Relaxed crystal structures

SiSe2 (I41/a), relaxed in r2SCAN+rVV10:
{"group": "I4_1/a", "origin": 1, "cell": {"a": 5.889, "c": 19.195}, "sites": [["Si", "8e", 0, 0, 0.1232], ["Se", "16f", 0.2169, 0.2451, 0.1871]]}

SiSe2 (P2/c), relaxed in r2SCAN+rVV10:
{"group": "P2/c", "cell": {"a": 5.855, "b": 24.179, "c": 5.902, "beta": 89.56}, "sites": [["Si", "2e", 0, 0.0014, 0.25], ["Si", "2e", 0, 0.1985, 0.25], ["Si", "2f", 0.5, 0.1999, 0.25], ["Si", "2e", 0, 0.6004, 0.25], ["Si", "2f", 0.5, 0.6002, 0.25], ["Se", "4g", 0.2177, 0.0493, 0.5034], ["Se", "4g", 0.2545, 0.1497, 0.0332], ["Se", "4g", 0.2462, 0.2486, 0.4669], ["Se", "4g", 0.2486, 0.3501, 0.9667], ["Se", "4g", 0.2514, 0.4493, 0.5332]]}
